Relaxed structures: Sn3Tc on amorphous ZrO2

The learned potential PET-MAD made the oxide and the electrode by melting and quenching. DFT then relaxed the atoms toward forces of 0.1 eV/Å.

A periodic stack of oxide and electrode (O84Sn38Tc13Zr42), relaxed in r2SCAN:
177
Lattice="10.5 0 0 0 10.5 0 0 0 27.5091" pbc="T T T"
Zr 6.552 8.391 0.06
Zr 4.053 10.47 0.297
Zr 7.845 1.797 0.389
Zr 3.622 3.375 0.641
O 6.991 10.434 0.864
O 7.472 3.827 0.998
O 1.788 2.581 1.076
O 10.222 4.916 1.088
O 5.922 6.58 1.132
Zr 9.641 6.836 1.194
O 2.196 10.344 1.226
O 9.742 2.432 1.259
O 4.832 8.871 1.318
O 2.447 7.413 1.519
O 8.075 8.239 1.574
O 4.625 1.556 1.65
O 10.319 10.417 1.852
O 3.871 4.799 2.039
Zr 4.233 7.032 2.245
Zr 8.316 9.998 2.455
O 7.704 1.637 2.587
Zr 0.859 1.7 2.591
Zr 8.797 3.878 2.624
Zr 1.64 8.908 2.601
O 10.497 7.794 2.85
O 8.73 5.931 2.95
Zr 5.7 1.232 3.429
O 2.557 2.586 3.63
O 10.387 3.075 3.703
O 3.307 8.437 3.707
O 6.658 9.893 3.693
O 1.334 0.114 3.994
O 5.631 3.146 4.061
Zr 3.786 4.254 4.101
O 4.974 6.169 4.083
O 9.123 9.53 4.431
O 2.281 5.491 4.532
Zr 9.348 7.175 4.487
O 8.197 3.832 4.637
O 4.164 0.488 4.701
Zr 2.629 1.659 5.446
O 7.563 7.529 5.404
O 10.122 5.671 5.477
O 6.755 1.201 5.554
O 0.681 8.063 5.568
Zr 3.586 9.121 5.577
Zr 7.337 9.777 5.675
Zr 10.051 3.56 5.819
Zr 5.656 6.752 5.849
Zr 0.221 10.106 5.793
O 0.541 1.719 5.945
O 3.673 3.246 5.887
Zr 6.784 3.239 5.904
O 5.508 8.918 6.126
Zr 1.602 6.196 6.183
O 3.537 7.167 6.331
O 6.038 5 6.549
O 2.236 10.278 6.488
O 9.022 10.142 6.911
O 1.117 4.347 6.95
O 8.545 3.137 7.074
Sn 2.291 3.397 8.756
Sn 5.327 2.554 8.985
Sn 9.001 10.214 9.15
Sn 8.296 2.765 9.296
Sn 10.373 7.399 9.267
Sn 6.678 8.386 9.435
Sn 3.619 9.271 9.401
Sn 2.865 6.261 9.782
Sn 1.346 0.691 10.003
Sn 7.972 5.83 9.997
Sn 0.094 4.096 10.559
Sn 5.899 0.318 10.863
Sn 5.289 4.848 11.125
Sn 3.6 2.371 11.535
Sn 1.222 8.245 11.684
Sn 4.613 7.976 12.048
Tc 3.074 10.261 12.228
Sn 10.069 1.937 12.558
Sn 7.148 2.44 12.758
Sn 8.358 5.975 12.947
Sn 9.256 8.921 13.369
Tc 4.894 0.752 13.561
Sn 2.075 3.881 13.557
Tc 4.91 3.61 13.682
Sn 0.839 6.416 13.888
Tc 1.041 10.401 13.87
Sn 6.393 9.002 14.129
Tc 2.739 8.657 14.3
Sn 4.251 6.117 14.495
Tc 6.818 4.864 14.907
Tc 0.778 2.063 15.126
Sn 9.171 3.731 15.232
Tc 3.432 2.075 15.302
Tc 0.393 8.345 15.695
Tc 4.458 10.164 15.704
Sn 6.368 2.106 15.791
Sn 8.332 7.169 15.938
Tc 1.976 10.379 16.193
Sn 9.43 0.115 16.259
Tc 5.743 7.39 16.308
Tc 4.476 4.01 16.474
Sn 1.797 4.314 16.718
Sn 2.966 7.858 16.985
Sn 7.028 4.971 17.73
Sn 6.503 9.75 17.706
Sn 10.417 6.268 17.789
Sn 3.887 1.238 17.977
Sn 0.734 1.749 17.993
Sn 0.717 9.177 18.454
Sn 4.985 6.841 18.811
Sn 3.798 3.968 19.214
O 1.945 6.544 20.532
O 0.67 3.517 20.569
O 3.503 9.45 20.921
O 8.185 2.168 21.049
O 5.214 3.569 20.972
O 9.481 6.401 21.082
O 7.514 8.672 21.121
Zr 0.58 5.329 21.335
O 9.901 0.146 21.435
Zr 7.689 0.053 21.477
Zr 3.255 7.557 21.535
O 5.861 0.782 21.664
Zr 10.102 2.281 21.652
Zr 6.851 3.457 22.014
O 2.951 2.031 22.103
Zr 4.004 0.314 22.242
Zr 8.191 7.184 22.31
Zr 3.584 3.907 22.354
O 4.354 6.082 22.424
O 9.631 4.001 22.637
O 7.161 5.36 22.578
O 1.774 8.213 22.862
O 1.844 5.029 22.952
Zr 0.344 9.828 23.028
O 9.495 8.412 23.32
O 5.293 3.835 23.493
O 4.349 9.002 23.516
O 7.711 0.004 23.565
O 10.315 1.451 23.6
O 6.564 7.772 23.619
O 2.229 0.002 23.704
O 7.58 2.64 23.865
Zr 5.631 6.103 24.143
O 4.778 1.015 24.238
O 8.871 6.303 24.306
O 3.068 3.405 24.518
Zr 8.827 4.318 24.498
Zr 6.111 9.582 24.553
Zr 2.703 8.462 24.73
O 3.63 6.607 24.898
Zr 8.845 1.048 25.026
Zr 2.591 1.504 25.026
Zr 2.02 5.297 25.042
O 10.379 9.822 25.143
Zr 5.601 2.697 25.201
O 1.112 7.199 25.24
O 6.88 4.658 25.279
O 0.164 4.584 25.448
Zr 9.492 7.836 25.452
O 7.734 8.959 25.835
O 6.881 1.405 26.067
O 5.91 6.901 26.111
O 1.009 1.66 26.243
O 9 2.915 26.164
O 5.181 9.538 26.343
O 2.517 9.88 26.259
O 3.912 1.732 26.608
O 5.154 3.911 26.9
O 2.294 4.407 26.917
O 9.192 0.525 27.005
O 8.426 6.524 27.057
Zr 0.353 3.484 27.238
Zr 6.667 5.311 27.246
Zr 0.556 10.245 27.219
O 10.442 8.3 27.411

A periodic stack of oxide and electrode (O84Sn38Tc13Zr42), relaxed in r2SCAN:
177
Lattice="10.5 0 0 0 10.5 0 0 0 27.4717" pbc="T T T"
Zr 6.856 6.362 0.061
Zr 8.563 9.335 0.125
Zr 8.15 2.483 0.312
O 4.219 3.043 0.306
O 9.489 4.127 0.289
Zr 1.764 5.511 0.266
O 4.963 10.13 0.287
Zr 4.221 8.264 0.415
O 0.925 0.674 0.583
Zr 2.295 2.209 0.749
O 8.79 0.664 0.963
O 6.269 1.661 0.983
O 5.098 6.415 1.051
O 6.953 8.575 1.128
O 7.083 4.265 1.195
O 2.578 7.229 1.363
O 8.34 6.517 1.509
O 2.013 4.054 1.676
O 0.346 6.086 1.719
Zr 5.36 3.528 1.882
O 9.64 8.997 1.98
O 3.628 1.076 2.051
Zr 9.251 4.821 2.208
Zr 5.534 0.158 2.291
Zr 10.236 0.593 2.39
O 9.045 2.579 2.516
O 4.501 8.773 2.48
Zr 0.911 7.749 2.726
O 1.304 1.944 2.931
Zr 7.91 8.002 2.966
O 4.075 4.691 3.079
Zr 4.351 6.771 3.119
O 1.325 9.758 3.107
O 5.723 2.206 3.342
O 6.419 6.623 3.324
O 7.221 10.024 3.378
Zr 2.696 0.63 3.806
Zr 2.071 3.926 3.793
O 0.036 4.231 3.858
O 7.933 4.544 4.047
O 2.341 6.969 4.009
O 9.806 7.3 3.976
O 9.65 0.754 4.476
O 4.584 0.111 4.552
O 3.234 2.49 4.589
Zr 8.992 2.871 4.565
O 7.626 8.095 5.051
Zr 6.709 5.849 5.235
O 4.702 6.666 5.15
Zr 5.268 2.468 5.343
Zr 7.632 10.208 5.388
O 7.345 1.787 5.475
O 2.2 4.698 5.747
O 2.052 0.188 5.808
O 5.732 4.243 5.874
Zr 2.768 6.725 6.034
Zr 9.479 7.46 6.046
O 10.393 2.598 6.18
Zr 0.244 0.611 6.36
O 9.375 9.58 6.412
O 8.269 5.999 6.515
O 0.836 7.08 6.521
Zr 4.261 10.089 6.535
O 6.223 9.826 6.715
O 3.358 8.407 6.871
O 4.416 1.597 7.001
Sn 1.012 4.065 7.409
Sn 3.012 2.064 8.683
Sn 4.367 6.009 8.948
Sn 6.821 9.827 9.399
Sn 9.531 8.225 9.467
Sn 10.457 0.699 9.551
Sn 3.83 9.931 9.747
Sn 1.963 7.672 10.104
Sn 5.119 3.42 10.172
Sn 10.384 3.644 10.587
Sn 7.831 2.06 10.812
Sn 2.53 4.805 10.928
Sn 5.678 7.572 11.118
Sn 9.01 6.387 11.711
Sn 1.974 0.9 11.823
Sn 8.654 9.866 11.944
Tc 3.376 9.066 12.31
Tc 8.932 3.892 12.846
Sn 6.04 3.854 12.894
Sn 5.244 0.333 13.01
Sn 0.833 8.349 12.992
Sn 3.073 6.22 13.433
Tc 6.937 6.461 13.526
Sn 10.282 1.71 13.577
Tc 7.481 1.465 13.743
Tc 5.034 8.014 13.93
Sn 0.559 4.867 14.13
Tc 7.291 9.194 14.33
Tc 9.082 7.099 14.48
Tc 9.634 9.684 14.618
Sn 3.207 3.188 14.929
Sn 2.908 9.904 14.945
Tc 5.101 5.381 15.038
Tc 5.811 2.155 15.238
Sn 7.936 4.165 15.316
Tc 1.323 7.206 15.497
Tc 5.487 9.817 15.787
Tc 3.694 7.499 16.056
Sn 0.785 0.948 16.299
Sn 6.682 7.243 16.382
Sn 7.937 0.617 16.528
Sn 10.115 5.664 17.011
Sn 3.11 5.209 17.231
Sn 9.404 8.566 17.266
Sn 5.911 4.09 17.517
Sn 1.789 8.934 17.712
Sn 4.952 1.294 17.822
Sn 9.553 2.906 17.918
Sn 2.239 2.651 18.197
Sn 4.758 8.644 18.36
Sn 7.778 6.105 18.893
O 7.923 0.153 20.548
Zr 6.362 1.345 20.574
O 7.619 2.879 20.651
O 5.263 6.484 21.03
O 2.883 4.682 21.23
O 1.332 7.062 21.546
O 7.637 8.108 21.471
O 4.951 2.583 21.561
O 0.364 3.098 21.648
Zr 4.761 4.683 21.755
O 9.552 5.307 21.838
O 0.386 10.098 21.772
O 5.417 10.389 21.8
Zr 5.54 8.25 21.85
Zr 8.863 9.801 22.044
Zr 8.81 3.358 22.119
Zr 1.203 5.104 22.156
Zr 1.714 8.705 22.504
O 2.743 0.135 22.595
O 6.988 4.792 22.653
Zr 8.188 6.532 22.723
O 9.304 1.371 22.847
Zr 1.052 1.452 22.789
O 3.768 8.104 23.05
Zr 4.435 1.264 23.188
O 9.628 8.048 23.221
O 2.763 2.547 23.299
O 6.579 1.984 23.494
O 6.407 7.595 23.604
O 4.584 4.886 23.75
O 7.818 9.954 23.785
O 2.213 5.762 23.858
O 0.752 3.791 24.126
O 8.496 3.446 24.227
Zr 6.325 3.913 24.533
O 9.073 5.872 24.534
O 1.462 8.271 24.479
O 0.77 0.616 24.61
Zr 8.149 1.343 24.659
O 5.084 0.027 24.867
Zr 2.78 3.964 24.853
Zr 3.305 7.24 24.893
O 4.549 2.729 25.025
Zr 6.478 9.002 25.092
Zr 10.039 7.516 25.176
Zr 9.962 4.148 25.598
O 6.779 5.155 26.013
O 6.853 2.468 26.096
O 5.225 7.684 26.133
O 9.403 2.161 26.168
O 8.018 7.811 26.184
Zr 1.484 10.248 26.2
O 7.471 10.457 26.25
O 3.217 5.708 26.253
O 0.395 6.04 26.306
O 2.82 8.66 26.46
O 2.968 1.113 26.558
Zr 5.088 1.38 26.618
O 1.612 3.618 26.618
O 10.321 9.037 26.583

A periodic stack of oxide and electrode (O84Sn38Tc13Zr42), relaxed in r2SCAN:
177
Lattice="10.5 0 0 0 10.5 0 0 0 27.8065" pbc="T T T"
O 4.611 2.506 0.042
Zr 3.893 7.332 0.19
Zr 8.778 9.117 0.307
O 2.599 0.547 0.432
Zr 6.957 5.694 0.352
O 4.992 9.068 0.422
Zr 9.908 4.145 0.635
O 8.495 2.413 0.701
O 1.142 2.82 0.73
O 10.377 0.016 0.954
Zr 6.429 2.228 1.146
O 2.312 8.315 1.1
O 7.388 7.752 1.21
O 0.794 5.285 1.442
O 5.152 6.434 1.538
O 9.888 7.922 1.562
O 6.269 4.204 1.742
O 7.863 10.211 1.74
O 5.319 0.686 1.769
O 8.486 5.328 1.931
O 3.29 3.883 1.955
Zr 1.12 7.04 2.304
Zr 6.028 9.257 2.28
Zr 2.37 10.11 2.269
Zr 9.33 1.179 2.389
O 9.911 3.198 2.727
Zr 1.665 2.916 2.818
O 0.85 0.99 3.045
Zr 4.474 5.164 2.971
Zr 8.501 7.198 3.041
O 7.407 2.031 3.075
O 2.971 6.623 3.101
O 4.036 9.273 3.277
Zr 7.765 4.038 3.441
O 3.171 1.34 3.486
O 6.607 7.832 3.68
O 1.377 8.967 3.66
O 10.45 6.608 3.893
O 5.729 4.038 4.143
O 6.303 10.33 4.213
O 9.218 0.662 4.385
O 1.843 4.11 4.36
O 8.034 5.699 4.553
O 8.896 8.475 4.608
Zr 4.319 0.347 4.815
Zr 3.399 7.708 4.855
Zr 0.639 0.131 5.062
O 4.296 5.847 5.059
Zr 7.398 1.299 5.207
O 8.118 3.259 5.408
O 5.329 1.909 5.713
Zr 7.031 8.598 5.673
Zr 10.238 7.347 5.776
O 4.942 8.663 5.792
O 2.675 10.113 5.753
O 0.831 1.895 5.963
Zr 4.872 4.046 6.056
Zr 1.265 3.806 6.194
O 1.904 7.371 6.164
O 10.302 5.271 6.481
O 0.171 9.278 6.503
O 7.52 10.323 6.514
Zr 8.186 5.04 6.562
O 8.294 7.125 6.699
O 3.062 3.895 6.922
O 6.29 4.803 7.122
Sn 1.991 9.006 7.67
Sn 8.637 3.007 9.136
Sn 9.143 10.343 9.198
Sn 6.743 8.272 9.312
Sn 5.328 2.422 9.651
Sn 0.851 6.571 9.869
Sn 8.154 5.752 10.218
Sn 3.954 7.068 10.388
Sn 4.033 10.314 10.517
Sn 0.304 3.684 10.991
Sn 0.924 0.324 11.209
Sn 7.544 1.299 11.304
Sn 9.218 8.418 11.453
Sn 5.247 4.684 11.589
Sn 2.951 2.675 11.731
Tc 2.334 5.413 11.997
Sn 6.211 8.405 12.246
Tc 10.102 6.008 12.61
Sn 1.689 8.038 12.556
Tc 7.475 6.089 12.874
Sn 8.529 3.439 13.277
Tc 4.187 6.797 13.424
Sn 3.935 9.833 13.402
Sn 9.636 0.357 13.693
Tc 0.854 3.875 13.82
Tc 3.533 4.283 13.978
Tc 8.414 8.264 14.004
Tc 6.18 4.627 14.234
Tc 1.758 6.042 14.507
Sn 2.208 1.665 15.04
Tc 9.296 5.859 14.977
Sn 6.6 9.826 15.148
Tc 10.146 2.397 15.401
Sn 0.189 8.159 15.472
Sn 5.085 2.595 15.61
Sn 6.819 6.745 15.833
Sn 3.356 7.983 15.76
Tc 4.237 0.072 16.04
Tc 4.353 5.497 16.039
Sn 7.895 3.536 16.341
Sn 0.575 4.806 16.684
Sn 9.314 10.432 16.962
Sn 0.917 2.078 17.926
Sn 9.136 7.095 17.871
Sn 6.211 9.858 18.129
Sn 2.337 9.982 18.07
Sn 4.805 7.224 18.312
Sn 5.857 4.353 18.351
Sn 2.843 4.484 18.409
Sn 4.402 1.574 18.524
Sn 1.641 7.242 19.025
O 0.68 0.464 20.879
O 7.921 5.432 20.973
O 4.134 9.336 21.122
O 0.553 4.35 21.16
O 1.717 7.628 21.21
Zr 2.636 0.35 21.272
Zr 6.003 5.463 21.351
O 3.041 2.263 21.48
O 3.83 5.592 21.53
Zr 2.429 4.098 21.686
O 5.795 7.402 21.708
O 7.657 0.264 21.793
O 8.567 2.681 21.878
Zr 9.734 0.949 22.131
Zr 9.329 4.594 22.053
Zr 3.659 7.591 22.137
Zr 6.047 9.57 22.157
O 5.286 0.826 22.68
O 6.135 4.033 22.804
Zr 6.861 1.999 22.928
O 9.861 6.412 22.937
Zr 0.531 7.982 22.865
O 2.177 9.772 22.947
O 9.837 9.59 22.998
O 0.472 2.034 23.296
O 2.233 4.391 23.672
O 4.648 8.692 23.671
O 2.264 7.359 23.815
O 7.15 8.917 23.857
O 9.371 4.216 24.176
O 4.761 6.143 24.201
O 8.382 1.081 24.262
Zr 0.733 3.343 24.735
O 7.327 6.09 24.745
Zr 2.893 9.417 24.816
Zr 8.818 9.555 24.842
O 6.498 2.567 24.852
Zr 5.907 4.5 25.037
Zr 5.978 7.661 25.033
O 10.151 7.949 24.964
Zr 2.872 5.853 25.229
Zr 9.413 6.063 25.197
O 4.274 0.048 25.606
O 0.843 5.322 25.624
O 4.044 4.204 25.758
O 1.315 10.203 25.782
O 3.546 7.804 26.011
O 2.014 2.477 26.134
Zr 8.006 2.048 26.178
O 7.803 8.462 26.341
O 9.985 2.764 26.445
O 9.2 0.184 26.569
O 5.685 6.515 26.803
O 6.938 3.978 26.876
Zr 0.738 1.009 27.125
O 6.616 1.014 27.224
O 8.965 5.604 27.205
O 2.888 5.651 27.403
Zr 4.564 0.453 27.476
Zr 3.002 3.591 27.571
